Relaxed point defects in CuLi7Ga8S16 (P-4)

Each is one defect in a periodic cell, named by the atoms that it adds and removes. Nearby atoms may have rearranged, and its site needn't be the most stable one. Unless it was free, the lattice is the bulk crystal's, which may come from another functional.

Cu in place of one S atom (Cu3Ga16Li14S31, charge +1), loosely relaxed in r2SCAN+rVV10:
64
Lattice="-7.7697 -7.7697 0 7.7697 -7.7697 0 0 -7.7697 10.3175" pbc="T T T"
Ga 3.891 -7.727 0.031
Ga -0.003 -3.875 0.026
Li -3.874 -11.636 0.064
S -5.816 -7.866 1.229
S -1.935 -7.692 1.19
S -1.826 -11.699 1.295
S 1.882 -11.561 1.271
S 1.953 -7.819 1.258
S 5.834 -7.686 1.279
S -1.893 -3.959 1.281
S 1.863 -3.831 1.306
Li 1.947 -13.614 2.461
Ga -1.903 -5.852 2.523
Ga -1.874 -13.557 2.572
Ga -5.843 -9.716 2.569
Li -1.918 -9.677 2.559
Ga 1.909 -9.694 2.569
Li 5.786 -9.72 2.585
Li 1.955 -5.836 2.605
S 3.936 -13.566 3.816
S -3.952 -9.793 3.832
S 0.043 -17.443 3.853
S -3.743 -13.526 3.864
S 3.758 -9.796 3.894
S 0.063 -9.659 3.902
S -0.083 -5.897 3.868
S 0.033 -13.666 3.956
Li -3.831 -7.819 5.116
Li 3.887 -7.766 5.138
Ga -0.053 -15.62 5.163
Ga 3.737 -11.656 5.218
Li 7.708 -11.669 5.18
Ga -3.88 -11.649 5.154
Li -0.015 -11.614 5.248
Ga -0.015 -7.763 5.158
Cu 2.126 -13.364 5.414
S 1.876 -15.474 6.409
S -5.766 -11.723 6.434
S 1.876 -7.683 6.419
S -1.893 -15.605 6.461
S -2.028 -11.559 6.493
S 5.665 -11.58 6.457
S -1.873 -7.815 6.459
Ga -1.95 -17.482 7.742
Ga -5.837 -13.596 7.735
Li 1.972 -17.506 7.767
Li -1.954 -13.595 7.753
Li 5.822 -13.583 7.755
Ga 1.957 -13.511 7.766
Ga -1.944 -9.669 7.763
Li 1.935 -9.568 7.808
S -0.066 -17.497 9.032
S -3.821 -17.438 9.031
S -3.97 -13.667 9.025
S 0.075 -13.541 9.045
S 0.069 -21.341 9.052
S 3.967 -17.365 9.057
S 3.818 -13.611 9.052
S -0.059 -9.743 9.056
Ga 0.024 -19.416 10.295
Ga -3.896 -15.543 10.297
Cu 0.025 -15.521 10.265
Cu 7.762 -15.537 10.31
Li -3.889 -11.641 10.29

Cu in place of one S atom (Cu3Ga16Li14S31, charge +3), loosely relaxed in r2SCAN+rVV10:
64
Lattice="-7.7697 -7.7697 0 7.7697 -7.7697 0 0 -7.7697 10.3175" pbc="T T T"
Li -3.915 -11.63 0.105
Ga 3.962 -7.764 0.101
Ga -0.013 -3.786 0.111
S 1.886 -11.496 1.212
S -1.902 -7.771 1.194
S -1.833 -11.664 1.283
S -5.794 -7.868 1.26
S 1.963 -7.77 1.252
S 5.901 -7.648 1.276
S -1.91 -3.955 1.342
S 1.85 -3.831 1.359
Li 1.855 -13.544 2.292
Ga -1.784 -5.92 2.447
Ga -1.907 -13.527 2.532
Ga 1.867 -9.666 2.508
Li 5.868 -9.64 2.521
Ga -5.851 -9.705 2.608
Li -1.933 -9.696 2.616
Li 1.957 -5.82 2.66
S 3.936 -13.437 3.746
S 3.797 -9.616 3.799
S 0.033 -17.449 3.906
S 0.006 -13.688 3.944
S -3.731 -13.475 3.866
S -3.971 -9.736 3.88
S 0.094 -9.637 3.907
S -0.087 -5.889 3.913
Ga 4.383 -11.489 4.734
Cu 2.111 -13.964 4.851
Li -0.282 -11.617 5.054
Li 0 -19.444 5.231
Ga -0.142 -15.627 5.187
Li -3.905 -15.435 5.161
Ga -3.888 -11.61 5.174
Li -3.702 -7.803 5.177
Ga 0.026 -7.764 5.196
S -5.758 -11.756 6.449
S 1.904 -7.694 6.449
S -1.953 -15.588 6.478
S 1.844 -15.455 6.472
S 5.683 -11.593 6.494
S -2.05 -11.541 6.522
S -1.822 -7.807 6.501
Li 2 -17.589 7.748
Li -2.102 -13.578 7.698
Ga -1.961 -17.434 7.767
Ga -5.843 -13.611 7.765
Li 5.765 -13.631 7.788
Ga -1.939 -9.662 7.793
Li 1.92 -9.502 7.907
Ga 1.75 -14.235 8.363
S 0.04 -21.31 9.044
S -0.046 -17.465 8.993
S -3.811 -17.462 9.052
S 3.964 -17.351 9.072
S -3.992 -13.675 9.079
S 3.734 -13.648 9.114
S -0.146 -13.439 9.06
S -0.075 -9.708 9.104
Cu 0.08 -15.456 10.186
Ga 0.008 -19.384 10.27
Ga -3.884 -15.565 10.313
Cu -7.716 -15.483 10.308
Li -3.863 -11.632 10.28

Cu in place of one S atom (Cu3Ga16Li14S31, charge -1), relaxed in r2SCAN+rVV10:
64
Lattice="-7.7697 -7.7697 0 7.7697 -7.7697 0 0 -7.7697 10.3175" pbc="T T T"
Li 3.857 -11.552 0
Ga 0.113 -3.935 0.103
Ga 3.866 -7.406 0.171
Cu -0.405 -8.561 0.38
Cu 1.605 -7.449 0.606
S 1.805 -11.547 1.22
S -1.85 -11.758 1.295
S -5.859 -7.832 1.287
S 5.907 -7.656 1.276
S -1.829 -3.999 1.28
S -2.184 -7.776 1.373
S 1.967 -3.786 1.396
Ga 1.432 -9.352 2.067
Li 1.945 -13.534 2.534
Ga -1.831 -13.614 2.614
Li 5.744 -9.676 2.565
Li 2.11 -5.875 2.574
Ga -1.926 -5.845 2.592
Li -1.992 -9.797 2.67
Ga -5.82 -9.666 2.658
S 3.578 -9.69 3.592
S 3.955 -13.493 3.847
S -0.007 -5.986 3.812
S 0.057 -17.369 3.904
S 0.01 -13.636 3.94
S -3.721 -13.526 3.917
S 0.005 -9.735 3.918
S -3.963 -9.776 3.981
Ga 3.743 -11.482 4.954
Ga 0.008 -7.87 5.135
Li 3.927 -7.854 5.067
Li 0.03 -3.908 5.087
Ga 0.041 -15.509 5.227
Li 3.913 -15.484 5.209
Ga -3.851 -11.68 5.253
Li -0.062 -11.662 5.252
S 5.679 -11.461 6.217
S 1.98 -11.711 6.437
S 1.921 -7.727 6.395
S -1.862 -15.537 6.489
S 1.914 -15.464 6.521
S -5.765 -11.739 6.49
S -1.824 -7.872 6.466
S -2.022 -11.618 6.627
Li 5.966 -13.498 7.462
Ga -2.007 -17.482 7.659
Ga -5.806 -13.658 7.724
Li 1.919 -9.71 7.717
Li 2.029 -17.471 7.84
Ga 2.151 -13.553 7.777
Ga -1.96 -9.679 7.863
Li -1.759 -13.666 8.001
S 4.118 -13.483 8.835
S 0.062 -21.467 8.979
S -0.137 -17.677 8.957
S -3.847 -17.41 9.01
S -3.958 -13.664 9.06
S -0.019 -9.824 9.104
S 4.001 -17.23 9.165
S 0.439 -13.765 9.384
Ga -0.01 -19.586 10.264
Li -3.848 -19.418 10.301
Ga -3.991 -15.55 10.308
Cu 0.016 -7.835 10.315

Cu in place of one S atom (Cu3Ga16Li14S31, charge -3), relaxed in r2SCAN+rVV10:
64
Lattice="-7.7697 -7.7697 0 7.7697 -7.7697 0 0 -7.7697 10.3175" pbc="T T T"
Li -3.826 -3.906 0.011
Cu -0.043 -7.833 0.089
Li -3.708 -11.752 0.213
Ga -0.045 -11.714 0.204
S 5.852 -7.872 0.936
S 2.002 -7.844 1.143
S -5.836 -7.782 1.214
S 1.956 -11.558 1.316
S -2.024 -7.701 1.27
S -1.843 -3.934 1.335
S 1.871 -3.726 1.277
S -1.743 -11.917 1.636
Li 1.928 -5.817 2.446
Li -1.947 -9.695 2.512
Li 5.957 -9.626 2.471
Li 2.109 -13.56 2.646
Ga -5.836 -9.629 2.581
Ga 2.042 -9.625 2.55
Ga -1.92 -5.829 2.614
Ga -1.8 -14.372 3.063
S 3.973 -9.468 3.686
S 0.002 -5.89 3.843
S 0.117 -17.278 3.912
S -4.044 -13.377 3.899
S 4.083 -13.385 3.925
S -3.978 -9.656 3.896
S 0.145 -9.59 3.853
Li -0.965 -11.722 4.11
S 0.553 -13.425 4.386
Li 7.702 -11.594 5.11
Li -3.873 -15.36 5.177
Li 3.779 -15.378 5.245
Ga -4.073 -11.581 5.173
Ga 3.662 -11.26 5.189
Ga 0.044 -7.742 5.162
Ga 0.19 -15.44 5.352
Cu 1.672 -12.165 5.816
S -2.07 -11.57 6.312
S 5.735 -11.485 6.413
S -1.847 -7.812 6.429
S -1.814 -15.58 6.508
S -5.905 -11.706 6.529
S 1.873 -7.757 6.517
S 1.929 -15.6 6.759
Li 2.061 -10.121 7.497
Li -1.892 -13.54 7.731
Li 5.766 -13.517 7.729
Ga -1.899 -9.735 7.652
Ga -1.904 -17.478 7.777
Ga -5.885 -13.614 7.767
Ga 1.815 -13.365 7.752
Li 1.863 -17.577 7.924
S 3.996 -17.534 8.927
S 0.028 -9.851 8.891
S -3.963 -13.678 9
S 0.04 -21.332 9.09
S -3.814 -17.481 9.058
S 3.788 -13.637 9.057
S -0.129 -17.576 9.21
S -0.035 -13.638 9.229
Ga 3.933 -15.589 10.154
Cu 0.068 -7.881 10.151
Ga -3.912 -15.564 10.283
Ga -0.016 -11.672 10.31

Cu in place of one S atom (Cu3Ga16Li14S31, charge +2, atomic moments summing to 0.5 μB), loosely relaxed in r2SCAN+rVV10:
64
Lattice="-7.7697 -7.7697 0 7.7697 -7.7697 0 0 -7.7697 10.3175" pbc="T T T"
Li -3.91 -11.615 0.087
Ga 3.975 -7.789 0.132
Ga -0.019 -3.785 0.095
S 1.874 -11.546 1.246
S -5.794 -7.872 1.219
S 1.964 -7.809 1.248
S -1.895 -7.723 1.177
S -1.833 -11.693 1.263
S 5.911 -7.694 1.327
S -1.909 -3.931 1.315
S 1.849 -3.821 1.339
Li 1.942 -13.607 2.392
Ga 1.877 -9.693 2.544
Ga -1.83 -5.869 2.484
Ga -1.859 -13.531 2.56
Ga -5.831 -9.691 2.588
Li -1.929 -9.688 2.557
Li 5.834 -9.714 2.637
Li 1.975 -5.834 2.619
S 3.96 -13.571 3.732
S -3.946 -9.761 3.849
S 3.753 -9.75 3.835
S 0.079 -17.424 3.91
S -3.72 -13.504 3.853
S 0.054 -9.645 3.891
S -0.06 -5.892 3.876
S 0.054 -13.646 3.956
Ga -3.884 -11.632 5.145
Ga 3.808 -11.636 5.075
Li -3.755 -7.787 5.108
Li 3.87 -7.743 5.11
Ga -0.098 -15.584 5.169
Cu 2.178 -13.471 5.185
Li 7.711 -11.678 5.196
Li -0.1 -11.588 5.189
Ga -0.002 -7.761 5.164
S 1.886 -15.367 6.431
S -5.765 -11.741 6.422
S 5.635 -11.595 6.444
S 1.891 -7.69 6.415
S -1.923 -15.599 6.453
S -2.04 -11.54 6.489
S -1.856 -7.803 6.472
Ga -1.964 -17.486 7.72
Li 2.002 -17.549 7.722
Ga -5.844 -13.606 7.734
Li -2.079 -13.584 7.673
Li 5.778 -13.589 7.752
Ga -1.941 -9.66 7.766
Li 1.941 -9.516 7.859
Ga 1.807 -14.155 8.316
S 0.046 -21.318 9.03
S -0.052 -17.482 8.973
S -3.807 -17.446 9.035
S -3.988 -13.661 9.044
S 3.972 -17.354 9.063
S 3.781 -13.664 9.146
S -0.111 -13.453 9.051
S -0.062 -9.715 9.066
Cu 0.083 -15.472 10.176
Cu 0.022 -23.267 10.298
Ga 0.024 -19.393 10.268
Ga -3.865 -15.547 10.294
Li -3.886 -11.634 10.29

Cu in place of one S atom (Cu3Ga16Li14S31, charge -2, atomic moments summing to 0.5 μB), loosely relaxed in r2SCAN+rVV10:
64
Lattice="-7.7697 -7.7697 0 7.7697 -7.7697 0 0 -7.7697 10.3175" pbc="T T T"
Li 3.846 -11.551 0.018
Ga 3.849 -7.448 0.107
Ga 0.086 -3.916 0.05
Cu -0.391 -8.559 0.393
Cu 1.618 -7.477 0.547
S -1.859 -11.762 1.298
S 1.813 -11.496 1.264
S -5.869 -7.823 1.291
S 5.893 -7.669 1.255
S -1.842 -3.988 1.292
S -2.176 -7.772 1.359
S 1.935 -3.799 1.397
Ga 1.498 -9.228 2.135
Li 1.938 -13.51 2.53
Li 2.073 -5.945 2.538
Ga -1.861 -13.632 2.598
Ga -5.831 -9.676 2.643
Li 5.709 -9.672 2.576
Ga -1.936 -5.845 2.589
Li -1.988 -9.788 2.66
S 3.555 -9.699 3.629
S 3.943 -13.542 3.841
S -0.027 -5.967 3.829
S 0.046 -17.368 3.897
S -0.014 -13.647 3.929
S -3.754 -13.54 3.892
S -0.016 -9.727 3.932
S -3.97 -9.777 3.966
Ga 3.779 -11.514 4.965
Ga -0.006 -7.862 5.132
Li 3.917 -7.852 5.068
Li 0.043 -3.898 5.099
Ga 0.034 -15.513 5.229
Li 3.906 -15.506 5.207
Ga -3.837 -11.69 5.242
Li -0.045 -11.667 5.245
S 5.719 -11.48 6.242
S 1.984 -11.731 6.445
S 1.912 -7.712 6.396
S -1.864 -15.549 6.498
S 1.91 -15.465 6.515
S -5.754 -11.723 6.495
S -1.835 -7.868 6.462
S -1.995 -11.65 6.616
Li 5.988 -13.501 7.48
Ga -1.987 -17.51 7.671
Ga -5.805 -13.641 7.725
Li 1.938 -9.716 7.698
Ga 2.132 -13.56 7.8
Ga -1.918 -9.698 7.835
Li 2.031 -17.452 7.865
Li -1.737 -13.677 8.025
S 4.123 -13.473 8.819
S 0.076 -21.434 8.997
S -0.128 -17.671 8.968
S -3.841 -17.409 9.017
S 4.042 -17.271 9.121
S -3.957 -13.658 9.063
S 0.006 -9.756 9.091
S 0.439 -13.777 9.408
Ga 0.012 -19.551 10.298
Li -3.868 -19.426 10.309
Ga -3.995 -15.547 10.314
Cu 0.013 -7.799 10.31

Cu in place of one Ga atom (Cu3Ga15Li14S32, charge -2), relaxed in r2SCAN+rVV10:
64
Lattice="-7.7697 -7.7697 0 7.7697 -7.7697 0 0 -7.7697 10.3175" pbc="T T T"
Cu -0.003 -15.538 0.008
Li 3.881 -11.653 0.047
Ga 0.014 -11.638 0.012
Cu -0.002 -7.769 0.01
Ga -0.014 -3.898 0.01
S -5.806 -7.84 1.241
S 1.955 -7.827 1.23
S -1.957 -7.721 1.232
S 5.803 -7.707 1.243
S -1.886 -11.742 1.278
S 1.861 -11.569 1.309
S -1.862 -3.977 1.305
S 1.883 -3.805 1.278
Ga -1.921 -13.618 2.57
Li 2.001 -13.594 2.598
Ga -5.846 -9.698 2.569
Li -1.939 -9.71 2.555
Ga 2.007 -9.672 2.621
Li 5.757 -9.728 2.599
Ga -2.004 -5.872 2.616
Li 1.931 -5.839 2.552
S 0.058 -17.408 3.856
S -0.059 -13.669 3.864
S -3.809 -13.53 3.859
S 3.963 -13.549 3.854
S -3.963 -9.779 3.863
S 3.808 -9.762 3.865
S 0.059 -9.631 3.854
S -0.06 -5.908 3.854
Li 3.87 -15.482 5.131
Ga -0.001 -7.769 5.148
Li 3.887 -7.821 5.132
Ga -0.001 -15.541 5.168
Ga -3.887 -11.656 5.159
Cu 3.886 -11.658 5.162
Li 7.708 -11.66 5.175
Li 0.053 -11.644 5.181
S -1.863 -15.602 6.461
S 1.86 -15.484 6.464
S -5.765 -11.735 6.451
S 1.991 -11.739 6.458
S -2.009 -11.58 6.455
S 5.778 -11.581 6.459
S -1.873 -7.833 6.453
S 1.868 -7.711 6.457
Ga -1.899 -17.548 7.698
Ga -5.848 -13.618 7.749
Ga 1.898 -13.539 7.701
Li 5.813 -13.538 7.712
Li 1.951 -9.78 7.708
Ga -1.921 -9.694 7.747
Li 1.931 -17.481 7.758
Li -1.938 -13.607 7.758
S -3.798 -17.398 9.005
S 3.968 -17.425 9.034
S -3.969 -13.654 9.038
S 3.795 -13.679 9.012
S 0.064 -21.341 9.074
S -0.054 -17.492 9.086
S 0.05 -13.584 9.087
S -0.065 -9.732 9.075
Ga -3.871 -15.554 10.305
Ga 3.871 -15.528 10.305
Li 3.881 -11.652 10.261

Cu in place of one Ga atom (Cu3Ga15Li14S32, charge -1, atomic moments summing to 0.8 μB), relaxed in r2SCAN+rVV10:
64
Lattice="-7.7697 -7.7697 0 7.7697 -7.7697 0 0 -7.7697 10.3175" pbc="T T T"
Ga 0.016 -11.651 0.022
Li 3.877 -11.656 0.028
Cu -0.009 -7.756 0.001
Ga -0.015 -3.887 0.028
Cu -0.01 -0.014 0.006
S -5.807 -7.84 1.242
S 1.964 -7.833 1.226
S -1.964 -7.684 1.229
S 5.797 -7.723 1.248
S -1.879 -11.746 1.278
S 1.872 -11.568 1.316
S -1.88 -3.965 1.314
S 1.88 -3.814 1.284
Li -1.953 -9.703 2.534
Ga -1.924 -13.621 2.567
Li 1.998 -13.596 2.601
Ga -5.846 -9.703 2.567
Ga 1.962 -9.677 2.616
Li 5.76 -9.727 2.628
Ga -1.979 -5.845 2.633
Li 1.936 -5.842 2.553
S 0.034 -9.625 3.846
S 0.062 -17.407 3.861
S -0.059 -13.682 3.852
S 3.964 -13.575 3.904
S -3.81 -13.527 3.854
S -3.963 -9.782 3.855
S 3.767 -9.73 3.914
S -0.051 -5.901 3.862
Li -0.004 -11.652 5.133
Li -3.884 -15.532 5.164
Ga -0.003 -15.542 5.166
Li 3.88 -15.538 5.159
Ga -3.882 -11.655 5.157
Li 7.753 -11.656 5.17
Cu 3.887 -11.642 5.153
Ga -0.001 -7.768 5.152
S 1.974 -11.769 6.387
S 5.795 -11.57 6.44
S -1.862 -15.589 6.465
S 1.862 -15.508 6.462
S -5.756 -11.736 6.456
S -2.007 -11.58 6.458
S -1.864 -7.834 6.458
S 1.864 -7.709 6.461
Ga -1.903 -17.517 7.699
Ga 1.929 -13.581 7.689
Li 5.829 -13.548 7.709
Li 1.965 -9.779 7.686
Ga -1.925 -9.696 7.748
Li 1.926 -17.495 7.769
Ga -5.846 -13.616 7.752
Li -1.934 -13.598 7.763
S -3.795 -17.409 9.002
S 3.965 -17.424 9.032
S -3.966 -13.66 9.033
S 3.806 -13.663 9.005
S 0.064 -21.347 9.08
S -0.067 -17.496 9.099
S 0.076 -13.564 9.076
S -0.054 -9.743 9.064
Ga -3.884 -15.552 10.295
Ga 3.88 -15.528 10.29
Li 3.882 -11.65 10.282

Ga in place of one S atom (Cu2Ga17Li14S31, charge +1), relaxed in r2SCAN+rVV10:
64
Lattice="-7.7697 -7.7697 0 7.7697 -7.7697 0 0 -7.7697 10.3175" pbc="T T T"
Ga 0.023 -11.721 0.035
Li 3.89 -11.589 0.014
Cu -7.736 -7.773 0.007
Ga 0.044 -3.86 0.085
Ga 1.876 -8.053 0.965
S 5.843 -7.667 1.226
S -1.847 -11.726 1.304
S 1.873 -11.61 1.317
S -5.804 -7.833 1.272
S -2.026 -7.737 1.299
S -1.85 -3.974 1.31
S 1.945 -3.773 1.309
Ga -1.849 -13.609 2.578
Li 1.989 -13.618 2.596
Ga -5.823 -9.672 2.62
Li -1.98 -9.745 2.613
Li 5.765 -9.672 2.556
Ga -1.925 -5.841 2.59
Ga 1.663 -9.778 2.691
Li 2.012 -5.455 2.887
S 3.692 -9.754 3.819
S -0.025 -6.024 3.831
S 0.052 -17.399 3.865
S -0.001 -13.675 3.889
S -3.711 -13.561 3.906
S 3.998 -13.525 3.899
S -3.955 -9.794 3.922
S -0.102 -9.78 4.06
Ga 3.872 -11.607 5.141
Li 0.021 -3.922 5.085
Li -3.858 -15.576 5.186
Ga 0.036 -15.541 5.18
Ga -3.839 -11.678 5.217
Li -3.85 -7.773 5.191
Ga 0 -7.842 5.226
Li -0.038 -11.774 5.287
S -5.76 -11.763 6.44
S 5.795 -11.509 6.378
S -1.83 -15.559 6.485
S 1.911 -15.487 6.477
S 2.011 -11.723 6.463
S -1.857 -7.841 6.499
S 1.899 -7.732 6.466
S -2.013 -11.635 6.575
Li 5.976 -13.535 7.612
Li 2.033 -17.51 7.727
Ga -1.906 -17.445 7.725
Ga -5.799 -13.627 7.749
Ga 2.072 -13.601 7.722
Ga -1.899 -9.71 7.786
Li 1.962 -9.725 7.768
Li -1.86 -13.629 7.884
S 4.01 -13.49 8.87
S -3.77 -17.399 9.021
S 0.096 -21.363 9.052
S 0.006 -17.536 9.073
S 4.009 -17.325 9.059
S -3.942 -13.646 9.067
S -0.026 -9.76 9.099
S 0.263 -13.617 9.203
Cu -0.326 -15.564 10.125
Ga 3.985 -15.304 10.197
Li -3.833 -19.384 10.311
Ga -3.925 -15.538 10.307

Ga in place of one S atom (Cu2Ga17Li14S31, charge +3), loosely relaxed in r2SCAN+rVV10:
64
Lattice="-7.7697 -7.7697 0 7.7697 -7.7697 0 0 -7.7697 10.3175" pbc="T T T"
Li -3.902 -11.624 0.081
Ga 4.019 -7.795 0.125
Ga -0.021 -3.779 0.106
S 1.898 -11.56 1.239
S -5.767 -7.883 1.233
S 1.993 -7.804 1.239
S -1.886 -7.729 1.152
S -1.821 -11.681 1.286
S 5.94 -7.691 1.321
S -1.915 -3.935 1.327
S 1.857 -3.838 1.334
Li 1.969 -13.616 2.386
Ga -1.906 -13.541 2.535
Ga 1.885 -9.705 2.506
Ga -1.82 -5.89 2.463
Ga -5.815 -9.713 2.583
Li -1.938 -9.656 2.553
Li 5.868 -9.691 2.593
Li 1.976 -5.833 2.632
S 3.975 -13.549 3.772
S 3.784 -9.69 3.813
S 0.086 -17.453 3.903
S 0.078 -13.688 3.926
S -3.719 -13.508 3.874
S -3.946 -9.765 3.868
S 0.08 -9.604 3.851
S -0.063 -5.889 3.869
Li -0.553 -11.57 4.828
Ga 4.164 -11.58 4.872
Li -3.776 -7.797 5.141
Ga -0.091 -15.625 5.154
Li -3.902 -15.49 5.158
Li 7.748 -11.692 5.194
Ga -3.909 -11.63 5.176
Ga 0.012 -7.747 5.167
Ga 1.947 -12.962 5.6
S -1.903 -15.617 6.444
S 1.876 -15.3 6.44
S -5.782 -11.759 6.438
S 1.886 -7.708 6.432
S -2.071 -11.564 6.528
S 5.695 -11.62 6.479
S -1.851 -7.826 6.456
Li 2.012 -17.571 7.724
Ga -1.952 -17.472 7.742
Ga -5.856 -13.628 7.749
Li -2.104 -13.619 7.673
Li 5.777 -13.652 7.766
Ga -1.915 -9.664 7.773
Li 1.928 -9.621 7.784
Ga 1.757 -14.335 8.522
S 0.034 -21.33 9.042
S -3.814 -17.461 9.011
S -0.037 -17.487 8.987
S -3.997 -13.672 9.045
S -0.147 -13.424 9.033
S 3.981 -17.35 9.053
S 3.764 -13.68 9.14
S -0.044 -9.715 9.075
Cu 0.092 -15.455 10.157
Ga 0.033 -19.415 10.279
Ga -3.872 -15.565 10.27
Cu -7.708 -15.507 10.305
Li -3.867 -11.637 10.267

Ga in place of one S atom (Cu2Ga17Li14S31, charge -1), relaxed in r2SCAN+rVV10:
64
Lattice="-7.7697 -7.7697 0 7.7697 -7.7697 0 0 -7.7697 10.3175" pbc="T T T"
Ga 0.041 -11.624 0.043
Li 3.848 -11.589 0.024
Ga 3.847 -7.609 0.198
Ga 1.627 -7.924 1.116
S -5.841 -7.811 1.232
S -2.044 -7.732 1.193
S 1.877 -3.775 1.206
S -1.854 -11.719 1.302
S 5.935 -7.668 1.261
S -1.852 -3.975 1.272
S 1.866 -11.564 1.351
Ga -5.847 -9.683 2.526
Li 5.802 -9.688 2.546
Ga -1.912 -5.881 2.513
Ga -1.838 -13.609 2.578
Li 1.954 -13.585 2.58
Li -1.856 -9.704 2.591
Ga 1.884 -9.628 2.747
Li 2.001 -5.595 2.655
S 0.077 -17.43 3.847
S 4.008 -13.594 3.841
S -3.956 -9.797 3.804
S -0.028 -6.026 3.799
S -0.014 -13.664 3.938
S -3.757 -13.549 3.855
S 3.855 -9.877 3.93
S -0.002 -9.811 4.1
Ga -3.89 -11.648 5.142
Li -3.888 -7.814 5.141
Li 3.884 -7.83 5.129
Li 0.006 -3.955 5.074
Ga 0.034 -15.572 5.171
Ga 3.961 -11.732 5.175
Ga -0.038 -7.855 5.194
Li -0.023 -11.767 5.366
S -1.862 -15.639 6.423
S -5.785 -11.71 6.414
S 1.87 -7.688 6.437
S 1.9 -15.509 6.47
S 2.081 -11.777 6.456
S -2.092 -11.57 6.516
S 5.844 -11.632 6.458
S -1.908 -7.805 6.471
Ga -1.916 -17.509 7.72
Ga -5.838 -13.582 7.721
Li -2.02 -13.636 7.694
Li 1.932 -9.729 7.691
Li 1.978 -17.487 7.802
Ga 2.009 -13.626 7.771
Li 5.872 -13.603 7.771
Ga -2.003 -9.661 7.79
S 0.015 -13.484 8.901
S -3.822 -17.395 8.974
S -3.981 -13.625 9.029
S 3.89 -13.595 8.993
S -0.071 -9.702 9.028
S 0.094 -21.299 9.058
S -0.084 -17.474 9.062
S 3.963 -17.317 9.116
Cu -0.221 -15.404 10.154
Li -3.844 -19.389 10.275
Cu -7.742 -15.504 10.275
Ga -3.946 -15.527 10.276
Ga -0.018 -11.641 10.251

Ga in place of one S atom (Cu2Ga17Li14S31, charge -3), relaxed in r2SCAN+rVV10:
64
Lattice="-7.7697 -7.7697 0 7.7697 -7.7697 0 0 -7.7697 10.3175" pbc="T T T"
Ga 0.041 -11.67 -0.001
Li 3.851 -11.646 0.021
Ga -3.914 -7.764 0.043
Ga 0.046 -3.917 0.007
Ga 3.618 -7.735 0.137
S -5.869 -7.77 1.25
S -1.941 -7.721 1.189
S 5.857 -7.707 1.185
S -1.867 -11.756 1.26
S 1.845 -11.647 1.304
S -1.837 -4.007 1.287
S 1.896 -3.741 1.329
Ga 1.696 -7.318 1.423
Ga 1.891 -9.458 2.373
Ga -1.936 -13.672 2.507
Li -1.896 -9.717 2.547
Li 5.8 -9.687 2.522
Li 1.903 -13.582 2.604
Ga -5.85 -9.62 2.568
Ga -1.909 -5.9 2.563
Li 1.849 -5.457 2.928
S 3.954 -13.639 3.831
S 3.817 -9.892 3.805
S -3.945 -9.752 3.839
S 0.054 -17.411 3.877
S -0.1 -13.684 3.895
S -3.792 -13.511 3.851
S 0.007 -9.732 3.938
S -0.198 -5.866 4.052
Li 3.846 -7.858 5
Ga 3.937 -11.699 5.089
Ga -0.019 -7.87 5.141
Li 0.014 -19.367 5.237
Ga -0.034 -15.546 5.183
Ga -3.769 -11.652 5.156
Li 0.017 -11.687 5.184
Li -3.87 -7.81 5.208
S -1.927 -15.647 6.436
S 2.046 -11.753 6.398
S -5.698 -11.721 6.438
S 1.895 -7.724 6.409
S 1.849 -15.495 6.455
S -1.939 -11.637 6.509
S 5.778 -11.607 6.457
S -1.854 -7.912 6.486
Li -1.963 -13.661 7.744
Ga -5.813 -13.623 7.705
Ga 2.008 -13.591 7.735
Li 5.871 -13.639 7.676
Li 1.985 -9.742 7.705
Ga -1.934 -17.524 7.762
Li 2.009 -17.476 7.823
Ga -1.905 -9.761 7.81
S 3.899 -13.64 8.896
S 0.084 -21.349 9
S -3.963 -13.674 9.025
S 0.069 -13.52 8.959
S -0.066 -17.499 9.058
S -3.811 -17.42 9.063
S 4.032 -17.441 9.055
S 0.009 -9.748 9.078
Cu -0.032 -15.515 10.214
Cu -7.768 -15.518 10.291
Li 3.879 -11.732 10.287

Ga in place of one S atom (Cu2Ga17Li14S31, charge +2, atomic moments summing to 0.6 μB), relaxed in r2SCAN+rVV10:
64
Lattice="-7.7697 -7.7697 0 7.7697 -7.7697 0 0 -7.7697 10.3175" pbc="T T T"
Ga 0.005 -11.698 0.046
Li -3.841 -11.599 0.018
Cu -7.742 -7.779 0.006
Ga 0.035 -3.85 0.083
Ga 1.773 -8.198 0.83
S -1.851 -11.72 1.314
S 1.911 -11.554 1.285
S -5.81 -7.825 1.277
S -2.035 -7.726 1.306
S 5.838 -7.69 1.257
S -1.85 -3.967 1.313
S 1.933 -3.768 1.303
Ga -1.863 -13.594 2.594
Li 1.997 -13.605 2.585
Ga -5.827 -9.673 2.619
Li -1.994 -9.735 2.599
Li 5.8 -9.704 2.574
Ga -1.921 -5.829 2.598
Ga 1.782 -9.897 2.818
Li 2.007 -5.484 2.846
S -0.023 -5.993 3.835
S 0.055 -17.402 3.873
S 0.001 -13.666 3.873
S -3.727 -13.562 3.9
S 3.995 -13.511 3.898
S -3.957 -9.786 3.912
S 3.759 -9.75 3.886
S -0.072 -9.712 4.006
Li 0.022 -3.914 5.101
Li -3.863 -15.535 5.226
Ga 0.038 -15.535 5.166
Ga -3.853 -11.669 5.197
Li -0.01 -11.746 5.25
Ga 3.912 -11.642 5.198
Li -3.854 -7.766 5.172
Ga 0.011 -7.788 5.237
S -5.76 -11.765 6.44
S 5.817 -11.538 6.444
S -1.823 -15.556 6.48
S 1.911 -15.486 6.464
S 2.024 -11.721 6.477
S -2 -11.614 6.525
S -1.863 -7.824 6.492
S 1.891 -7.73 6.488
Li 2.006 -17.511 7.686
Ga -1.914 -17.429 7.727
Ga 2.023 -13.615 7.713
Li 5.938 -13.556 7.694
Ga -1.876 -9.711 7.742
Ga -5.801 -13.617 7.757
Li -1.886 -13.605 7.841
Li 1.964 -9.724 7.786
S -3.764 -17.4 9.031
S 3.997 -17.373 9.022
S 3.924 -13.535 8.956
S 0.099 -21.343 9.083
S 0.02 -17.513 9.088
S -3.94 -13.65 9.059
S -0.041 -9.748 9.095
S 0.209 -13.59 9.165
Cu -0.379 -15.524 10.099
Ga 4.097 -15.411 10.144
Ga -3.934 -15.534 10.307
Li -3.83 -11.623 10.313
